Relaxed surfaces of KOTi3N5Sr2 (P4/nmm)

Miller indices refer to the conventional cell with roughly a = 3.9 Å, c = 23.2 Å. A slab's termination, or an adsorbate's site, needn't be the most stable one. Unless it was free, the lattice is the bulk crystal's, which may come from another functional.

A (001) slab (2 K, 10 N, 2 O, 4 Sr and 6 Ti atoms), relaxed in r2SCAN:
24
Lattice="3.8709 0 0 0 3.8709 0 0 0 36.5828" pbc="T T F"
K 0.968 0.968 7.793
O 2.903 2.903 8.157
Ti 2.903 2.903 9.914
N 2.903 0.968 10.591
N 0.968 2.903 10.591
Ti 0.968 0.968 11.24
N 0.968 0.968 13.068
Sr 2.903 2.903 13.191
Sr 0.968 0.968 15.679
N 2.903 2.903 15.796
Ti 2.903 2.903 17.621
N 2.903 0.968 18.291
N 0.968 2.903 18.291
Ti 0.968 0.968 18.962
N 0.968 0.968 20.787
Sr 2.903 2.903 20.903
Sr 0.968 0.968 23.391
N 2.903 2.903 23.515
Ti 2.903 2.903 25.343
N 2.903 0.968 25.992
N 0.968 2.903 25.992
Ti 0.968 0.968 26.669
O 0.968 0.968 28.426
K 2.903 2.903 28.79

A (100) slab (6 K, 30 N, 6 O, 12 Sr and 18 Ti atoms), relaxed in r2SCAN:
72
Lattice="3.8709 0 0 0 23.3922 0 0 0 25.2374" pbc="T T F"
N 0.968 3.974 7.705
N 0.968 11.632 7.719
K 2.903 22.221 7.713
N 0.968 19.243 7.799
Ti 2.903 3.24 7.906
Sr 2.903 6.645 7.915
Ti 2.903 10.872 7.854
Sr 2.903 14.319 7.892
Ti 2.903 18.547 7.88
O 2.903 1.508 7.982
N 2.903 9.105 8.082
N 2.903 16.778 8.088
O 0.968 21.779 9.548
N 0.968 6.446 9.627
Ti 0.968 12.294 9.631
N 0.968 14.138 9.602
Ti 0.968 19.998 9.608
N 2.903 3.947 9.689
Ti 0.968 4.602 9.667
N 2.903 11.607 9.686
N 2.903 19.282 9.714
K 0.968 1.115 9.766
Sr 0.968 9.071 9.762
Sr 0.968 16.763 9.75
N 0.968 3.985 11.613
N 0.968 11.686 11.633
Sr 2.903 14.288 11.636
K 2.903 22.18 11.566
O 2.903 1.543 11.729
Ti 2.903 3.301 11.691
Sr 2.903 6.594 11.67
Ti 2.903 11.015 11.676
N 2.903 16.907 11.749
Ti 2.903 18.731 11.671
N 0.968 19.387 11.668
N 2.903 9.197 11.751
N 0.968 6.485 13.488
N 0.968 14.195 13.487
Ti 0.968 20.092 13.546
O 0.968 21.849 13.509
N 2.903 4.005 13.569
Ti 0.968 4.661 13.566
Sr 0.968 9.104 13.602
N 2.903 11.707 13.604
Ti 0.968 12.377 13.562
Sr 0.968 16.798 13.567
N 2.903 19.407 13.624
K 0.968 1.212 13.671
N 0.968 4.111 15.524
Sr 2.903 6.63 15.487
Sr 2.903 14.322 15.475
N 0.968 19.445 15.548
K 2.903 22.277 15.472
Ti 2.903 3.394 15.629
N 2.903 9.254 15.636
Ti 2.903 11.098 15.606
N 0.968 11.785 15.551
N 2.903 16.946 15.611
Ti 2.903 18.79 15.57
O 2.903 1.613 15.689
N 0.968 6.614 17.149
N 0.968 14.287 17.155
Sr 0.968 9.073 17.345
Sr 0.968 16.747 17.322
Ti 0.968 20.152 17.332
O 0.968 21.885 17.255
N 2.903 4.15 17.439
Ti 0.968 4.846 17.358
Ti 0.968 12.52 17.383
K 0.968 1.171 17.525
N 2.903 11.76 17.518
N 2.903 19.418 17.533

A (110) slab (8 K, 40 N, 8 O, 16 Sr and 24 Ti atoms), relaxed in r2SCAN:
96
Lattice="5.4743 0 0 0 23.3922 0 0 0 26.5087" pbc="T T F"
N 1.369 11.696 8.02
N 1.637 4.247 8.093
N 1.1 19.145 8.093
K 5.42 1.136 8.863
K 2.792 22.257 8.863
Sr 2.752 6.595 9.082
Sr 5.461 9.05 9.112
Sr 2.751 14.342 9.112
Sr 5.459 16.797 9.082
O 2.616 1.454 9.173
Ti 0.176 4.741 9.199
Ti 2.574 10.938 9.231
Ti 0.164 12.454 9.231
Ti 2.561 18.651 9.199
O 0.121 21.938 9.173
Ti 2.563 3.234 9.323
N 0.064 6.535 9.322
N 2.637 9.113 9.298
N 0.1 14.279 9.298
N 2.673 16.857 9.322
Ti 0.175 20.158 9.323
N 4.106 11.696 10.328
N 4.074 4.006 10.36
N 4.137 19.387 10.36
N 1.302 3.94 10.64
N 1.369 11.696 10.619
N 1.435 19.453 10.64
K 2.678 1.105 11.858
O 5.395 1.541 11.898
Ti 5.391 3.286 11.882
Ti 2.711 4.65 11.909
N 2.712 6.458 11.888
Sr 5.451 6.618 11.894
Sr 2.707 9.039 11.882
N 5.446 9.209 11.873
Ti 5.45 11.016 11.886
Ti 2.761 12.376 11.886
N 2.765 14.184 11.873
Sr 0.03 14.353 11.882
Sr 2.761 16.774 11.894
N 0.025 16.934 11.888
Ti 0.026 18.742 11.909
Ti 2.82 20.106 11.882
O 2.817 21.851 11.898
K 0.059 22.287 11.858
N 4.062 4.008 13.217
N 4.106 11.696 13.217
N 4.149 19.384 13.217
N 1.325 4.008 13.292
N 1.369 11.696 13.292
N 1.412 19.384 13.292
O 2.657 1.541 14.611
Ti 2.654 3.286 14.627
Ti 5.448 4.65 14.6
N 5.449 6.458 14.621
Sr 2.714 6.618 14.614
Sr 5.445 9.039 14.627
N 2.709 9.209 14.636
Ti 2.713 11.016 14.622
Ti 0.024 12.376 14.622
N 0.028 14.184 14.636
Sr 2.767 14.353 14.627
Sr 0.024 16.774 14.614
N 2.762 16.934 14.621
Ti 2.764 18.742 14.6
Ti 0.083 20.106 14.627
O 0.08 21.851 14.611
K 5.415 1.105 14.65
K 2.797 22.287 14.65
N 4.039 3.94 15.868
N 4.106 11.696 15.89
N 4.173 19.453 15.868
N 1.337 4.006 16.148
N 1.4 19.387 16.148
N 1.369 11.696 16.181
Ti 5.3 3.234 17.185
N 2.801 6.535 17.187
N 5.374 9.113 17.211
N 2.837 14.279 17.211
N 5.41 16.857 17.187
Ti 2.912 20.158 17.185
O 5.353 1.454 17.336
Ti 2.913 4.741 17.31
Ti 5.311 10.938 17.278
Ti 2.901 12.454 17.278
Ti 5.298 18.651 17.31
O 2.859 21.938 17.336
Sr 0.015 6.595 17.426
Sr 2.724 9.05 17.397
Sr 0.014 14.342 17.397
Sr 2.722 16.797 17.426
K 2.682 1.136 17.646
K 0.055 22.257 17.646
N 4.375 4.247 18.415
N 3.837 19.145 18.415
N 4.106 11.696 18.489

A (113) slab (8 K, 40 N, 8 O, 16 Sr and 24 Ti atoms), relaxed in r2SCAN:
96
Lattice="5.4743 0 0 2.7372 24.7916 0 0 0 25.5059" pbc="T T F"
Ti 5.474 1.164 8.009
Ti 2.737 9.307 8.009
Ti 5.474 17.383 8.077
O 5.474 19.153 8.297
N 5.474 2.944 8.424
N 2.737 11.087 8.43
Sr 2.737 2.998 8.619
Sr 5.474 11.143 8.623
K 2.737 19.541 8.556
N 1.33 0.325 8.944
N 4.144 0.325 8.944
N 1.39 8.468 8.93
N 4.084 8.468 8.93
N 4.124 16.526 8.937
N 6.825 16.526 8.937
K 5.474 21.922 9.057
Sr 5.474 5.409 9.246
Sr 2.737 13.554 9.265
N 2.737 5.474 9.411
O 2.737 22.215 9.36
N 5.474 13.598 9.459
Ti 2.737 7.222 9.948
Ti 5.474 15.347 9.998
Ti 2.737 23.874 9.966
Ti 2.737 0.351 10.383
Ti 5.474 8.517 10.394
Ti 2.737 16.684 10.395
N 2.737 2.071 11.02
N 5.474 10.227 11.039
O 2.737 18.347 10.988
Sr 5.474 2.152 11.092
Sr 2.737 10.309 11.09
K 5.474 18.693 11.134
N 1.372 7.4 11.452
N 4.103 7.4 11.452
N 4.106 15.566 11.473
N 6.843 15.566 11.473
N 4.108 24.045 11.454
N 6.841 24.045 11.454
K 2.737 20.954 11.809
Sr 2.737 4.528 11.878
N 5.474 4.627 11.876
Sr 5.474 12.669 11.905
N 2.737 12.794 11.891
O 5.474 21.298 11.89
Ti 5.474 6.338 12.507
Ti 2.737 14.514 12.52
Ti 5.474 22.953 12.492
Ti 2.737 7.574 12.999
Ti 5.474 15.751 13.014
Ti 2.737 24.19 12.985
N 5.474 1.118 13.615
Sr 2.737 1.244 13.601
N 2.737 9.285 13.63
Sr 5.474 9.385 13.628
O 5.474 17.405 13.616
K 2.737 17.75 13.697
N 4.106 23.138 14.033
N 6.843 23.138 14.033
N 1.366 6.513 14.054
N 4.109 6.513 14.054
N 4.108 14.659 14.052
N 6.841 14.659 14.052
Sr 5.474 3.603 14.416
Sr 2.737 11.76 14.414
K 5.474 20.011 14.371
N 2.737 3.685 14.467
N 5.474 11.841 14.486
O 2.737 20.357 14.518
Ti 2.737 5.396 15.112
Ti 5.474 13.561 15.123
Ti 2.737 22.02 15.11
Ti 2.737 14.83 15.54
Ti 5.474 23.357 15.508
Ti 5.474 6.691 15.558
N 2.737 0.315 16.047
N 5.474 8.438 16.095
O 2.737 16.488 16.146
Sr 5.474 0.358 16.241
Sr 2.737 8.504 16.26
K 5.474 16.782 16.449
N 1.347 5.444 16.576
N 4.127 5.444 16.576
N 4.067 13.588 16.562
N 6.881 13.588 16.562
N 4.124 22.178 16.569
N 6.825 22.178 16.569
Sr 2.737 2.769 16.883
Sr 5.474 10.914 16.886
K 2.737 19.163 16.95
N 5.474 2.825 17.076
N 2.737 10.968 17.082
O 5.474 19.551 17.209
Ti 5.474 21.321 17.429
Ti 5.474 4.605 17.497
Ti 2.737 12.749 17.497

A (101) slab (6 K, 30 N, 6 O, 12 Sr and 18 Ti atoms), relaxed in r2SCAN:
72
Lattice="3.8709 0 0 0 23.7103 0 0 0 28.4182" pbc="T T F"
O 0.968 1.604 7.798
Ti 0.968 3.29 8.025
N 2.903 4.063 7.999
Sr 0.968 6.524 8.681
K 2.903 0.75 9.233
N 0.968 8.913 9.283
Ti 0.968 10.688 9.382
N 2.903 11.466 9.394
N 0.968 3.587 9.938
Ti 2.903 4.212 10.031
Sr 0.968 14.044 10.058
N 2.903 6.025 10.37
N 0.968 16.427 10.715
Ti 0.968 18.198 10.823
Sr 2.903 8.562 10.931
N 2.903 18.919 10.86
N 0.968 11.068 11.321
K 0.968 21.599 11.264
O 0.968 0.72 11.379
Ti 2.903 11.747 11.394
Ti 0.968 2.465 11.707
N 2.903 13.564 11.714
N 2.903 3.142 11.792
Sr 0.968 5.755 12.331
Sr 2.903 16.101 12.349
N 0.968 18.61 12.757
Ti 2.903 19.313 12.795
N 0.968 8.301 12.902
O 2.903 21.088 13.016
Ti 0.968 10.101 13.16
N 2.903 10.761 13.24
K 2.903 0.104 13.346
N 0.968 2.791 13.708
Sr 0.968 13.328 13.732
Ti 2.903 3.465 13.817
N 2.903 5.27 14.093
N 0.968 15.912 14.325
Ti 0.968 17.717 14.601
Sr 2.903 7.855 14.686
N 2.903 18.391 14.71
K 0.968 21.079 15.072
N 0.968 10.421 15.179
Ti 2.903 11.081 15.258
O 0.968 0.094 15.402
N 2.903 12.881 15.516
Ti 0.968 1.87 15.623
N 2.903 2.572 15.661
Sr 0.968 5.081 16.07
Sr 2.903 15.428 16.087
N 0.968 18.041 16.626
N 0.968 7.618 16.704
Ti 2.903 18.717 16.711
Ti 0.968 9.436 17.024
O 2.903 20.463 17.039
N 2.903 10.114 17.097
K 2.903 23.294 17.154
Sr 0.968 12.62 17.488
N 0.968 2.263 17.558
Ti 2.903 2.985 17.595
N 2.903 4.756 17.703
N 0.968 15.158 18.048
Sr 2.903 7.138 18.36
Ti 0.968 16.97 18.387
N 2.903 17.596 18.48
N 0.968 9.716 19.024
Ti 2.903 10.494 19.036
N 2.903 12.269 19.136
K 0.968 20.433 19.186
Sr 2.903 14.659 19.737
N 0.968 17.12 20.419
Ti 2.903 17.893 20.393
O 2.903 19.578 20.62
